Relaxed structures from a DFT study of F on O's site next to N on O's site in Al2O3 (C2/m)

They can include metastable forms and reference structures, such as a clean host or a free molecule. Learned potentials proposed many of the starting structures, and made any amorphous part.

A periodic cell (Al76FNO112, charge +1, net moment 1 μB), relaxed in HSE06:
190
Lattice="1.3653 11.6324 -5.4461 -10.4372 5.8162 -5.4461 3.1706 7.2702 10.8922" pbc="T T T"
Al -8.405 17.426 -9.282
O -8.032 11.624 -7.57
O -8.02 14.535 -7.574
O -8.008 17.445 -7.575
Al -5.201 13.085 -7.054
Al -5.209 15.997 -7.056
O -4.264 11.632 -6.771
O -4.269 14.544 -6.766
Al -2.444 14.508 -6.477
Al -8.315 10.174 -6.43
Al -8.322 13.086 -6.44
Al -8.323 15.994 -6.441
O -6.49 10.178 -5.811
O -0.592 11.624 -5.816
O -6.493 13.09 -5.813
O -6.498 15.993 -5.81
O -6.497 18.904 -5.807
O -8.465 8.711 -5.086
O -2.579 10.173 -5.085
O -8.468 11.647 -5.083
O -2.581 13.081 -5.092
O -8.489 14.54 -5.076
O -2.57 16.016 -5.049
Al -6.649 5.815 -4.45
Al -6.641 8.722 -4.451
Al -0.748 10.162 -4.461
Al -6.64 11.635 -4.451
Al -0.748 13.041 -4.456
Al -6.656 14.54 -4.451
Al -6.658 17.452 -4.45
Al -6.654 20.357 -4.45
O -4.804 8.723 -4.12
O 1.09 10.164 -4.126
O -4.805 11.635 -4.128
O 1.091 13.06 -4.125
O -4.812 14.538 -4.127
O -4.815 17.453 -4.124
Al -3.871 7.268 -3.83
Al -3.871 10.18 -3.842
Al -3.87 13.087 -3.84
Al -3.897 15.994 -3.828
O -6.965 4.362 -3.316
O -6.965 7.271 -3.317
O -1.066 8.715 -3.325
O -6.96 10.18 -3.319
O -1.07 11.614 -3.318
O -6.966 13.087 -3.316
O -1.087 14.528 -3.341
O -6.965 15.996 -3.318
O -6.969 18.905 -3.316
O -6.966 21.812 -3.32
O -3.481 4.364 -2.113
O -3.479 7.271 -2.115
O -3.478 10.188 -2.135
O -3.467 13.096 -2.133
O -3.456 16.009 -2.132
O -3.457 18.894 -2.13
Al -0.671 5.817 -1.592
Al -6.575 7.273 -1.61
Al -0.643 8.732 -1.635
Al -6.56 10.184 -1.613
Al -0.663 11.631 -1.613
Al -6.558 13.092 -1.611
Al -0.678 14.529 -1.633
Al -6.571 15.996 -1.611
Al -6.571 18.903 -1.609
Al -6.562 21.805 -1.613
Al -0.626 17.458 -1.467
O 0.279 15.991 -1.392
O -5.638 5.819 -1.31
O 0.261 7.269 -1.302
O -5.631 8.724 -1.318
O 0.276 10.182 -1.323
O -5.624 11.637 -1.323
O 0.268 13.089 -1.335
O -5.623 14.549 -1.328
O -5.633 17.449 -1.322
O -5.624 20.351 -1.325
O 0.244 4.357 -1.233
Al -3.812 5.823 -0.988
Al -3.802 8.747 -1.013
Al -3.788 11.645 -1.001
Al 2.11 13.081 -0.992
Al -3.786 14.547 -0.996
Al -3.804 17.451 -0.987
Al -3.786 20.356 -0.994
O -1.976 2.872 -0.412
O -1.952 8.744 -0.398
O -7.853 10.182 -0.367
O -1.957 11.638 -0.367
O -7.851 13.091 -0.364
O -1.953 14.552 -0.372
O -1.971 5.83 -0.315
O -1.967 17.448 -0.346
O -3.923 7.262 0.398
O -3.942 10.178 0.362
O 1.951 11.637 0.365
O -3.942 13.093 0.362
O 1.951 14.549 0.359
O -3.947 15.998 0.365
O -3.948 18.899 0.369
O -3.942 21.804 0.364
Al -2.13 4.233 0.861
Al -2.08 7.382 0.883
Al -2.118 10.217 0.994
Al -8.01 11.632 0.996
Al -2.114 13.097 0.993
Al -2.124 15.993 1.011
Al -2.126 18.909 1.013
N -0.31 4.372 1.321
O -0.296 7.288 1.342
O -6.176 8.729 1.32
O -0.281 10.193 1.318
O -6.171 11.633 1.32
O -0.276 13.094 1.317
O -6.173 14.538 1.32
O -0.272 16.002 1.295
O -6.182 17.445 1.33
O -0.277 18.891 1.305
O -6.178 20.35 1.324
Al 0.699 2.861 1.613
Al 0.708 5.863 1.622
Al -5.252 7.277 1.616
Al 0.658 8.747 1.614
Al -5.238 10.181 1.61
Al 0.661 11.644 1.613
Al -5.235 13.086 1.61
Al 0.66 14.546 1.608
Al -5.243 15.992 1.61
Al 0.67 17.447 1.619
Al -5.245 18.897 1.613
Al -5.237 21.8 1.607
O -2.419 8.727 2.108
O -2.433 11.646 2.131
O -2.427 14.545 2.132
O -2.434 17.449 2.136
O -2.429 20.359 2.132
F -2.473 5.857 2.243
O 1.072 2.9 3.323
O 1.072 5.831 3.33
O 1.063 8.731 3.316
O -4.829 10.173 3.315
O 1.061 11.635 3.319
O -4.833 13.083 3.316
O 1.057 14.54 3.315
O -4.858 15.998 3.319
O 1.063 17.442 3.319
O 1.049 20.339 3.3
Al -2.039 8.74 3.823
Al -2.03 11.639 3.839
Al -2.023 14.54 3.839
Al -2.026 17.446 3.84
O -1.089 7.285 4.104
O -1.095 10.182 4.119
O -6.989 11.624 4.122
O -1.091 13.087 4.128
O -6.988 14.527 4.127
O -1.089 15.994 4.123
Al 0.772 4.358 4.449
Al -5.149 11.629 4.45
Al 0.744 18.89 4.447
Al 0.767 7.284 4.459
Al 0.747 10.184 4.453
Al 0.746 13.087 4.453
Al -5.145 14.532 4.451
Al 0.75 15.988 4.453
O -3.32 8.718 5.078
O 2.577 10.178 5.082
O -3.32 11.629 5.083
O 2.577 13.084 5.087
O -3.316 14.537 5.08
O 2.58 15.987 5.076
O 0.583 5.816 5.804
O 0.59 8.721 5.807
O 0.589 11.629 5.818
O -5.307 13.08 5.812
O 0.592 14.534 5.817
Al 2.426 8.722 6.44
Al -3.48 10.182 6.44
Al 2.418 11.63 6.44
Al 2.421 14.53 6.44
O -1.639 10.178 6.77
O -1.638 13.086 6.778
Al -0.712 8.717 7.04
Al -0.704 11.632 7.063
O 2.107 7.268 7.574
O 2.115 10.177 7.576
O 2.109 13.077 7.594
Al 2.512 7.259 9.279
Al 2.525 10.159 9.269

A periodic cell (Al76FNO112), relaxed in HSE06:
190
Lattice="1.3653 11.6324 -5.4461 -10.4372 5.8162 -5.4461 3.1706 7.2702 10.8922" pbc="T T T"
Al -8.404 14.539 -9.283
Al -8.405 17.444 -9.282
O -7.998 11.63 -7.576
O -7.998 14.543 -7.578
O -8.004 17.451 -7.576
Al -5.213 13.079 -7.055
Al -5.184 16 -7.052
O -4.273 11.627 -6.766
O -4.28 14.528 -6.762
Al -8.323 10.175 -6.443
Al -8.324 13.086 -6.445
Al -2.447 14.525 -6.45
Al -8.314 15.996 -6.444
O -6.5 10.175 -5.806
O -0.59 11.622 -5.813
O -6.502 13.083 -5.808
O -6.489 15.998 -5.811
O -6.488 18.904 -5.808
O -8.481 8.717 -5.074
O -2.584 10.176 -5.078
O -8.489 11.631 -5.08
O -2.583 13.07 -5.081
O -8.482 14.546 -5.079
O -2.597 15.936 -5.051
Al -0.747 10.173 -4.458
Al -0.746 13.067 -4.458
Al -6.659 14.54 -4.451
Al -6.649 17.451 -4.453
Al -6.648 5.815 -4.447
Al -6.655 8.724 -4.446
Al -6.661 11.634 -4.449
Al -6.656 20.359 -4.446
O -4.817 8.729 -4.133
O 1.096 10.175 -4.127
O -4.819 11.634 -4.126
O 1.097 13.08 -4.127
O -4.829 14.531 -4.115
O -4.812 17.45 -4.116
Al -3.883 7.274 -3.836
Al -3.882 10.181 -3.839
Al -3.879 13.085 -3.839
Al -3.892 15.983 -3.833
O -6.953 4.362 -3.314
O -6.957 7.268 -3.31
O -1.059 8.726 -3.327
O -6.972 10.181 -3.315
O -1.059 11.627 -3.318
O -6.978 13.087 -3.314
O -1.04 14.554 -3.35
O -6.97 15.998 -3.317
O -6.969 18.904 -3.315
O -6.974 21.816 -3.314
O -3.506 4.334 -2.134
O -3.504 7.297 -2.134
O -3.491 10.193 -2.133
O -3.473 13.095 -2.133
O -3.472 16.004 -2.127
O -3.471 18.895 -2.127
Al -0.682 5.814 -1.566
Al -6.55 7.266 -1.602
Al -0.638 8.727 -1.632
Al -6.571 10.188 -1.611
Al -0.657 11.633 -1.612
Al -6.564 13.094 -1.612
Al -0.668 14.537 -1.637
Al -6.573 15.997 -1.611
Al -6.57 18.905 -1.609
Al -6.565 21.809 -1.61
Al -0.62 17.45 -1.44
O 0.294 4.348 -1.329
O -5.61 5.816 -1.305
O 0.293 7.28 -1.33
O -5.643 8.737 -1.315
O 0.286 10.184 -1.329
O -5.632 11.641 -1.321
O 0.274 13.091 -1.331
O -5.629 14.547 -1.323
O 0.28 15.985 -1.321
O -5.636 17.45 -1.321
O -5.627 20.355 -1.324
Al -3.733 5.816 -0.986
Al -3.81 8.739 -1.003
Al -3.79 11.641 -0.998
Al 2.118 13.084 -0.993
Al -3.788 14.545 -0.995
Al -3.806 17.45 -0.99
Al -3.786 20.354 -0.995
O -1.95 2.851 -0.404
O -1.947 8.78 -0.404
O -7.86 10.188 -0.362
O -1.953 11.644 -0.37
O -7.857 13.088 -0.365
O -1.953 14.549 -0.375
N -1.964 5.815 -0.28
O -1.972 17.448 -0.331
O -3.962 7.328 0.395
O -3.946 10.195 0.364
O 1.958 11.639 0.364
O -3.943 13.093 0.363
O 1.956 14.544 0.368
O -3.948 15.993 0.369
O -3.951 18.901 0.37
O -3.94 21.808 0.364
Al -2.068 4.286 0.826
Al -2.067 7.345 0.826
Al -2.111 10.197 0.986
Al -8.016 11.634 0.998
Al -2.11 13.089 0.987
Al -2.126 15.99 1.014
Al -2.129 18.905 1.014
O -6.191 8.738 1.333
O -0.268 10.186 1.318
O -6.176 11.635 1.324
O -0.271 13.09 1.317
O -6.175 14.538 1.321
O -0.275 16.001 1.317
O -6.174 17.444 1.319
O -0.279 18.889 1.314
O -6.171 20.359 1.318
O -0.279 4.351 1.37
O -0.279 7.282 1.368
Al 0.669 2.9 1.622
Al 0.654 5.816 1.605
Al -5.256 7.284 1.614
Al 0.669 8.734 1.62
Al -5.238 10.182 1.608
Al 0.667 11.638 1.611
Al -5.236 13.087 1.611
Al 0.66 14.544 1.61
Al -5.242 15.992 1.614
Al 0.669 17.447 1.628
Al -5.248 18.901 1.617
O -2.405 8.71 2.095
O -2.425 11.637 2.126
O -2.424 14.536 2.13
O -2.437 17.445 2.142
O -2.429 20.357 2.127
F -2.504 5.817 2.326
O 1.072 2.904 3.326
O 1.056 5.818 3.319
O 1.07 8.733 3.324
O -4.831 10.174 3.314
O 1.06 11.636 3.318
O -4.832 13.082 3.316
O 1.056 14.541 3.317
O -4.83 15.986 3.317
O 1.059 17.444 3.327
O 1.04 20.34 3.311
Al -2.037 8.729 3.808
Al -2.028 11.633 3.833
Al -2.029 14.537 3.839
Al -2.035 17.443 3.846
O -1.086 7.283 4.123
O -1.096 10.176 4.113
O -6.989 11.628 4.122
O -1.093 13.085 4.123
O -6.983 14.53 4.118
O -1.094 15.991 4.124
Al -5.148 11.629 4.45
Al 0.764 4.359 4.452
Al 0.764 7.278 4.451
Al 0.746 10.184 4.456
Al 0.746 13.087 4.455
Al -5.147 14.535 4.453
Al 0.747 15.989 4.459
Al 0.74 18.897 4.456
O -3.321 8.714 5.07
O 2.576 10.179 5.081
O -3.32 11.629 5.078
O 2.576 13.087 5.082
O -3.322 14.537 5.083
O 2.578 15.992 5.078
O 0.583 5.819 5.811
O 0.588 8.721 5.812
O 0.587 11.631 5.813
O -5.306 13.081 5.813
O 0.588 14.539 5.814
Al 2.421 8.725 6.439
Al -3.478 10.18 6.438
Al 2.419 11.638 6.451
Al 2.421 14.532 6.45
O -1.643 10.17 6.754
O -1.639 13.085 6.761
Al -0.712 8.717 7.05
Al -0.712 11.627 7.055
O 2.105 7.27 7.575
O 2.109 10.174 7.568
O 2.124 13.085 7.585
Al 2.51 7.265 9.281
Al 2.532 10.172 9.262

A periodic cell (Al76FNO112, charge -2), relaxed in HSE06:
190
Lattice="1.3653 11.6324 -5.4461 -10.4372 5.8162 -5.4461 3.1706 7.2702 10.8922" pbc="T T T"
Al -8.415 14.533 -9.277
Al -8.408 17.436 -9.28
O -7.989 11.633 -7.564
O -7.998 14.54 -7.58
O -8.007 17.449 -7.577
Al -5.217 13.07 -7.073
Al -5.172 15.991 -7.045
O -4.278 11.619 -6.771
O -4.279 14.51 -6.797
Al -8.325 10.183 -6.434
Al -8.326 13.089 -6.432
Al -2.431 14.534 -6.449
Al -8.309 15.992 -6.444
O -6.496 10.176 -5.816
O -0.593 11.617 -5.813
O -6.496 13.082 -5.813
O -6.496 15.992 -5.827
O -6.499 18.907 -5.819
O -2.614 15.838 -5.154
O -8.464 8.701 -5.077
O -2.593 10.176 -5.078
O -8.492 11.632 -5.074
O -2.588 13.044 -5.078
O -8.463 14.556 -5.088
Al -6.649 8.724 -4.451
Al -0.755 10.178 -4.452
Al -6.663 11.643 -4.456
Al -0.751 13.089 -4.461
Al -6.626 14.561 -4.451
Al -6.647 5.811 -4.448
Al -6.67 17.453 -4.441
Al -6.63 20.343 -4.441
O -4.908 17.45 -4.152
O -4.817 8.739 -4.145
O 1.092 10.171 -4.127
O -4.823 11.654 -4.128
O 1.102 13.071 -4.122
O -4.807 14.584 -4.115
Al -3.888 7.279 -3.853
Al -3.892 10.199 -3.84
Al -3.888 13.123 -3.837
Al -3.814 16.076 -3.817
F -2.643 17.45 -3.494
O -6.949 4.36 -3.314
O -6.95 7.265 -3.312
O -1.055 8.729 -3.317
O -6.972 10.184 -3.328
O -1.052 11.63 -3.318
O -6.972 13.095 -3.324
O -1.057 14.537 -3.325
O -7.006 15.991 -3.307
O -7.001 18.912 -3.3
O -6.964 21.812 -3.314
O -3.481 4.335 -2.168
O -3.48 7.297 -2.171
O -3.492 10.193 -2.138
O -3.504 13.075 -2.123
O -3.626 15.917 -2.054
O -3.627 18.98 -2.055
Al -0.65 2.917 -1.604
Al -0.691 5.82 -1.56
Al -6.544 7.265 -1.594
Al -0.646 8.727 -1.61
Al -6.587 10.181 -1.619
Al -0.653 11.643 -1.611
Al -6.599 13.076 -1.614
Al -0.662 14.569 -1.616
Al -6.563 15.991 -1.608
Al -6.555 18.915 -1.605
Al -6.587 21.833 -1.606
O -5.646 8.745 -1.352
O 0.3 4.36 -1.339
O -5.6 5.814 -1.33
O 0.298 7.28 -1.344
O 0.289 10.189 -1.33
O -5.653 11.632 -1.324
O 0.277 13.101 -1.326
O -5.683 14.513 -1.279
O 0.3 15.986 -1.27
O -5.658 17.45 -1.288
O -5.674 20.393 -1.278
Al -3.721 5.817 -1.004
Al -3.795 8.729 -1.007
Al -3.803 11.628 -0.993
Al 2.12 13.092 -0.992
Al -3.833 14.514 -0.967
Al -3.792 17.448 -1.001
Al -3.827 20.382 -0.969
O -1.939 2.843 -0.379
O -1.936 8.792 -0.384
O -7.862 10.182 -0.36
O -1.951 11.649 -0.372
O -7.873 13.078 -0.353
O -1.961 14.529 -0.369
O -1.955 17.446 -0.415
N -1.973 5.818 -0.282
O -3.979 7.429 0.29
O -3.951 10.221 0.363
O 1.955 11.639 0.363
O -3.956 13.083 0.374
O 1.968 14.536 0.376
O -3.949 15.984 0.406
O -3.953 18.904 0.405
O -3.951 21.82 0.373
Al -2.084 4.373 0.946
Al -2.079 7.267 0.939
Al -2.108 10.179 0.979
Al -8.021 11.629 1
Al -2.107 13.091 0.984
Al -2.111 16 0.956
Al -2.116 18.886 0.954
O -0.228 4.314 1.319
O -0.225 7.321 1.322
O -6.171 8.687 1.332
O -0.256 10.19 1.326
O -6.181 11.617 1.327
O -0.264 13.091 1.321
O -6.179 14.534 1.344
O -0.277 15.987 1.331
O -6.176 17.443 1.341
O -0.283 18.904 1.326
O -6.177 20.352 1.333
Al 0.689 2.882 1.622
Al 0.616 5.817 1.611
Al -5.179 7.192 1.627
Al 0.704 8.751 1.625
Al -5.247 10.144 1.606
Al 0.669 11.642 1.616
Al -5.25 13.072 1.615
Al 0.67 14.545 1.608
Al -5.241 15.99 1.627
Al 0.645 17.448 1.599
Al -5.244 18.897 1.631
O -2.422 8.729 2.116
O -2.414 11.636 2.123
O -2.418 14.535 2.122
O -2.414 17.441 2.114
O -2.429 20.346 2.113
O 1.086 2.901 3.325
O 1.063 5.816 3.318
O 1.084 8.734 3.336
O -4.86 10.193 3.32
O 1.058 11.635 3.323
O -4.838 13.086 3.318
O 1.055 14.543 3.32
O -4.825 15.991 3.327
O 1.047 17.446 3.313
O 1.049 20.34 3.314
Al -1.979 5.814 3.618
Al -2.029 8.695 3.826
Al -2.024 11.619 3.829
Al -2.027 14.53 3.824
Al -2.038 17.438 3.821
O -1.093 10.165 4.119
O -7 11.645 4.131
O -1.09 13.078 4.12
O -6.98 14.542 4.126
O -1.1 15.987 4.123
O -1.069 7.278 4.174
Al -5.154 11.636 4.448
Al 0.747 4.36 4.46
Al 0.741 7.268 4.46
Al 0.75 10.178 4.462
Al 0.754 13.087 4.454
Al -5.144 14.541 4.454
Al 0.739 15.996 4.452
Al 0.734 18.901 4.457
O -3.331 8.733 5.072
O 2.577 10.183 5.093
O -3.322 11.629 5.074
O 2.575 13.093 5.086
O -3.316 14.529 5.076
O 2.562 16.008 5.084
O 0.596 5.816 5.831
O 0.595 8.734 5.83
O 0.589 11.635 5.809
O -5.306 13.079 5.816
O 0.586 14.542 5.808
Al 2.42 8.729 6.447
Al -3.478 10.168 6.438
Al 2.424 11.637 6.457
Al 2.418 14.532 6.457
O -1.642 10.174 6.747
O -1.64 13.088 6.744
Al -0.713 11.631 7.041
Al -0.713 8.721 7.056
O 2.112 7.272 7.583
O 2.115 10.177 7.583
O 2.123 13.086 7.586
Al 2.506 7.283 9.288

A periodic cell (Al76FNO112, charge +1, net moment 1 μB), relaxed in DD-r2SCAN (33.2% exact exchange):
190
Lattice="1.3586 11.5454 -5.41 -10.3475 5.7727 -5.41 3.1359 7.2159 10.82" pbc="T T T"
Al -8.326 17.296 -9.22
O -7.953 11.538 -7.521
O -7.943 14.427 -7.524
O -7.931 17.315 -7.524
Al -5.156 12.988 -7.007
Al -5.164 15.878 -7.009
O -4.223 11.545 -6.727
O -4.227 14.436 -6.722
Al -8.242 10.099 -6.388
Al -8.248 12.988 -6.397
Al -2.417 14.4 -6.432
Al -8.248 15.875 -6.397
O -6.43 10.103 -5.77
O -0.58 11.538 -5.774
O -6.433 12.992 -5.772
O -6.439 15.874 -5.769
O -6.438 18.763 -5.766
O -8.393 8.647 -5.054
O -2.554 10.098 -5.052
O -8.395 11.561 -5.052
O -2.557 12.985 -5.06
O -8.416 14.431 -5.045
O -2.548 15.897 -5.017
Al -6.592 5.772 -4.421
Al -6.583 8.657 -4.422
Al -0.739 10.088 -4.431
Al -6.582 11.548 -4.423
Al -0.739 12.946 -4.426
Al -6.599 14.432 -4.422
Al -6.601 17.321 -4.421
Al -6.597 20.206 -4.42
O -4.762 8.658 -4.09
O 1.084 10.088 -4.096
O -4.763 11.548 -4.098
O 1.086 12.963 -4.095
O -4.77 14.429 -4.097
O -4.774 17.323 -4.094
Al -3.833 7.214 -3.803
Al -3.833 10.104 -3.816
Al -3.832 12.99 -3.813
Al -3.861 15.874 -3.803
O -6.91 4.33 -3.293
O -6.91 7.217 -3.294
O -1.058 8.651 -3.302
O -6.906 10.104 -3.296
O -1.062 11.529 -3.295
O -6.911 12.988 -3.293
O -1.08 14.421 -3.317
O -6.91 15.876 -3.295
O -6.914 18.765 -3.293
O -6.91 21.649 -3.296
O -3.446 4.332 -2.098
O -3.443 7.217 -2.1
O -3.442 10.112 -2.12
O -3.433 12.998 -2.119
O -3.419 15.891 -2.12
O -3.42 18.752 -2.117
Al -0.667 5.773 -1.582
Al -6.523 7.219 -1.598
Al -0.64 8.666 -1.622
Al -6.508 10.108 -1.602
Al -0.659 11.544 -1.601
Al -6.506 12.994 -1.6
Al -0.673 14.421 -1.621
Al -6.519 15.877 -1.6
Al -6.519 18.762 -1.598
Al -6.509 21.642 -1.602
Al -0.624 17.327 -1.463
O 0.279 15.873 -1.385
O -5.589 5.776 -1.303
O 0.261 7.215 -1.295
O -5.583 8.659 -1.31
O 0.276 10.106 -1.316
O -5.576 11.551 -1.316
O 0.268 12.992 -1.327
O -5.574 14.44 -1.321
O -5.584 17.319 -1.316
O -5.575 20.198 -1.319
O 0.246 4.325 -1.232
Al -3.778 5.78 -0.981
Al -3.768 8.681 -1.005
Al -3.755 11.558 -0.993
Al 2.095 12.984 -0.983
Al -3.752 14.438 -0.988
Al -3.769 17.321 -0.98
Al -3.752 20.204 -0.987
O -1.957 2.853 -0.404
O -1.934 8.678 -0.391
O -7.787 10.106 -0.361
O -1.94 11.551 -0.362
O -7.785 12.994 -0.358
O -1.935 14.443 -0.367
O -1.952 5.785 -0.309
O -1.948 17.318 -0.343
O -3.892 7.207 0.395
O -3.911 10.102 0.358
O 1.934 11.55 0.362
O -3.911 12.996 0.358
O 1.933 14.441 0.356
O -3.916 15.879 0.36
O -3.917 18.759 0.363
O -3.911 21.641 0.36
Al -2.117 4.205 0.86
Al -2.063 7.323 0.881
Al -2.102 10.139 0.987
Al -7.946 11.546 0.989
Al -2.099 12.999 0.987
Al -2.107 15.873 1.003
Al -2.109 18.768 1.005
N -0.306 4.341 1.322
O -0.293 7.234 1.337
O -6.128 8.664 1.315
O -0.28 10.117 1.312
O -6.122 11.547 1.314
O -0.276 12.997 1.311
O -6.124 14.43 1.314
O -0.271 15.883 1.289
O -6.132 17.315 1.322
O -0.276 18.751 1.298
O -6.129 20.198 1.317
Al 0.699 2.838 1.606
Al 0.71 5.823 1.615
Al -5.208 7.223 1.606
Al 0.656 8.683 1.605
Al -5.193 10.105 1.6
Al 0.657 11.557 1.603
Al -5.19 12.989 1.6
Al 0.657 14.438 1.598
Al -5.197 15.873 1.599
Al 0.667 17.318 1.61
Al -5.2 18.757 1.602
Al -5.192 21.638 1.597
O -2.405 8.66 2.096
O -2.418 11.558 2.118
O -2.413 14.436 2.118
O -2.419 17.319 2.122
O -2.415 20.208 2.119
F -2.454 5.813 2.222
O 1.067 2.878 3.303
O 1.068 5.789 3.311
O 1.056 8.666 3.295
O -4.787 10.097 3.293
O 1.054 11.549 3.297
O -4.792 12.986 3.294
O 1.051 14.432 3.293
O -4.815 15.878 3.296
O 1.056 17.312 3.297
O 1.043 20.188 3.279
Al -2.027 8.674 3.799
Al -2.019 11.552 3.814
Al -2.012 14.432 3.814
Al -2.015 17.317 3.814
O -1.083 7.229 4.074
O -1.088 10.106 4.09
O -6.934 11.538 4.094
O -1.084 12.989 4.099
O -6.933 14.42 4.098
O -1.083 15.875 4.095
Al 0.763 4.326 4.421
Al 0.758 7.23 4.431
Al 0.739 10.109 4.425
Al -5.109 11.543 4.421
Al 0.738 12.99 4.425
Al -5.105 14.424 4.422
Al 0.741 15.869 4.425
Al 0.736 18.75 4.419
O -3.295 8.653 5.047
O -3.291 14.429 5.049
O 2.557 15.868 5.046
O 2.553 10.103 5.051
O -3.295 11.543 5.052
O 2.554 12.987 5.056
O 0.573 5.774 5.764
O 0.579 8.656 5.767
O 0.579 11.543 5.778
O -5.269 12.983 5.772
O 0.581 14.426 5.777
Al 2.4 8.657 6.397
Al -3.457 10.107 6.398
Al 2.393 11.544 6.398
Al 2.395 14.423 6.397
O -1.631 10.103 6.728
O -1.63 12.988 6.736
Al -0.708 8.653 6.995
Al -0.7 11.546 7.017
O 2.079 7.214 7.525
O 2.086 10.101 7.526
O 2.081 12.98 7.544
Al 2.482 7.205 9.218
Al 2.494 10.084 9.208

A periodic cell (Al76FNO112), relaxed in DD-r2SCAN (33.2% exact exchange):
190
Lattice="1.3586 11.5454 -5.41 -10.3475 5.7727 -5.41 3.1359 7.2159 10.82" pbc="T T T"
Al -8.324 14.43 -9.221
Al -8.326 17.313 -9.221
O -7.921 11.543 -7.527
O -7.921 14.434 -7.528
O -7.928 17.32 -7.527
Al -5.167 12.982 -7.008
Al -5.138 15.88 -7.004
O -4.231 11.54 -6.723
O -4.237 14.419 -6.718
Al -8.247 10.099 -6.401
Al -8.248 12.988 -6.402
Al -2.419 14.416 -6.406
Al -8.24 15.876 -6.401
O -6.439 10.1 -5.766
O -0.579 11.535 -5.773
O -6.442 12.985 -5.767
O -6.429 15.878 -5.77
O -6.428 18.762 -5.767
O -8.408 8.652 -5.043
O -2.559 10.1 -5.047
O -8.417 11.544 -5.049
O -2.558 12.973 -5.049
O -8.409 14.437 -5.047
O -2.572 15.819 -5.019
Al -6.59 5.772 -4.418
Al -6.597 8.658 -4.417
Al -0.737 10.097 -4.429
Al -6.603 11.546 -4.42
Al -0.737 12.97 -4.429
Al -6.601 14.431 -4.422
Al -6.592 17.32 -4.423
Al -6.598 20.207 -4.418
O -4.774 8.664 -4.104
O 1.09 10.099 -4.098
O -4.776 11.547 -4.096
O 1.091 12.983 -4.098
O -4.785 14.423 -4.085
O -4.771 17.32 -4.086
Al -3.844 7.219 -3.811
Al -3.844 10.105 -3.813
Al -3.841 12.987 -3.813
Al -3.854 15.864 -3.808
O -6.897 4.329 -3.291
O -6.9 7.213 -3.287
O -1.052 8.66 -3.304
O -6.916 10.105 -3.292
O -1.051 11.541 -3.295
O -6.921 12.989 -3.291
O -1.034 14.446 -3.326
O -6.914 15.878 -3.295
O -6.913 18.763 -3.292
O -6.918 21.652 -3.292
O -3.472 4.301 -2.12
O -3.47 7.243 -2.12
O -3.454 10.116 -2.119
O -3.437 12.997 -2.119
O -3.433 15.884 -2.115
O -3.433 18.753 -2.114
Al -0.674 5.771 -1.558
Al -6.497 7.212 -1.592
Al -0.635 8.661 -1.621
Al -6.518 10.112 -1.6
Al -0.652 11.545 -1.602
Al -6.511 12.996 -1.601
Al -0.664 14.428 -1.626
Al -6.52 15.878 -1.6
Al -6.517 18.763 -1.598
Al -6.511 21.646 -1.599
Al -0.616 17.319 -1.437
O 0.295 4.315 -1.323
O -5.562 5.773 -1.297
O 0.295 7.226 -1.324
O -5.594 8.672 -1.308
O 0.286 10.108 -1.322
O -5.583 11.554 -1.314
O 0.274 12.993 -1.324
O -5.58 14.439 -1.316
O 0.279 15.866 -1.316
O -5.586 17.319 -1.315
O -5.577 20.202 -1.318
Al -3.7 5.772 -0.98
Al -3.775 8.674 -0.996
Al -3.756 11.554 -0.991
Al 2.103 12.986 -0.986
Al -3.753 14.437 -0.989
Al -3.77 17.319 -0.983
Al -3.752 20.202 -0.988
O -1.932 2.83 -0.397
O -1.93 8.713 -0.397
O -7.794 10.111 -0.357
O -1.935 11.557 -0.366
O -7.79 12.99 -0.36
O -1.934 14.44 -0.37
N -1.943 5.772 -0.279
O -1.953 17.317 -0.329
O -3.929 7.272 0.391
O -3.914 10.119 0.359
O 1.941 11.551 0.359
O -3.912 12.995 0.359
O 1.939 14.436 0.363
O -3.916 15.873 0.363
O -3.919 18.759 0.364
O -3.909 21.645 0.359
Al -2.053 4.257 0.825
Al -2.052 7.287 0.825
Al -2.095 10.119 0.979
Al -7.951 11.547 0.991
Al -2.094 12.991 0.981
Al -2.108 15.87 1.006
Al -2.112 18.764 1.006
O -6.141 8.672 1.326
O -0.267 10.109 1.311
O -6.126 11.548 1.317
O -0.271 12.992 1.31
O -6.126 14.429 1.314
O -0.274 15.882 1.31
O -6.124 17.314 1.312
O -0.278 18.748 1.306
O -6.122 20.206 1.31
O -0.279 4.318 1.364
O -0.278 7.228 1.363
Al 0.666 2.878 1.611
Al 0.65 5.773 1.594
Al -5.211 7.229 1.603
Al 0.667 8.668 1.609
Al -5.193 10.106 1.598
Al 0.663 11.551 1.6
Al -5.191 12.989 1.6
Al 0.657 14.435 1.599
Al -5.196 15.872 1.603
Al 0.666 17.317 1.616
Al -5.202 18.76 1.605
O -2.392 8.644 2.083
O -2.41 11.55 2.112
O -2.41 14.428 2.116
O -2.422 17.315 2.127
O -2.414 20.205 2.114
F -2.483 5.773 2.302
O 1.066 2.882 3.303
O 1.05 5.774 3.296
O 1.064 8.668 3.302
O -4.789 10.098 3.292
O 1.054 11.548 3.296
O -4.79 12.984 3.293
O 1.05 14.432 3.294
O -4.787 15.866 3.294
O 1.053 17.314 3.304
O 1.035 20.188 3.289
Al -2.026 8.664 3.784
Al -2.017 11.546 3.808
Al -2.018 14.428 3.814
Al -2.024 17.312 3.82
O -1.08 7.227 4.092
O -1.088 10.099 4.084
O -6.934 11.541 4.093
O -1.085 12.987 4.094
O -6.928 14.421 4.089
O -1.087 15.871 4.095
Al 0.756 4.326 4.422
Al 0.756 7.223 4.421
Al 0.738 10.107 4.427
Al -5.108 11.543 4.421
Al 0.739 12.989 4.426
Al -5.107 14.426 4.424
Al 0.739 15.869 4.43
Al 0.732 18.755 4.427
O -3.295 8.649 5.039
O 2.553 10.103 5.05
O -3.295 11.542 5.047
O 2.556 15.872 5.047
O 2.553 12.989 5.05
O -3.297 14.428 5.051
O 0.573 5.776 5.77
O 0.578 8.656 5.771
O 0.577 11.544 5.773
O -5.268 12.983 5.772
O 0.578 14.43 5.774
Al 2.396 8.66 6.396
Al -3.455 10.103 6.395
Al 2.394 11.551 6.407
Al 2.396 14.423 6.407
O -1.635 10.094 6.711
O -1.631 12.988 6.718
Al -0.708 8.652 7.004
Al -0.708 11.54 7.009
O 2.078 7.215 7.525
O 2.082 10.097 7.518
O 2.097 12.987 7.535
Al 2.48 7.211 9.219
Al 2.5 10.097 9.201
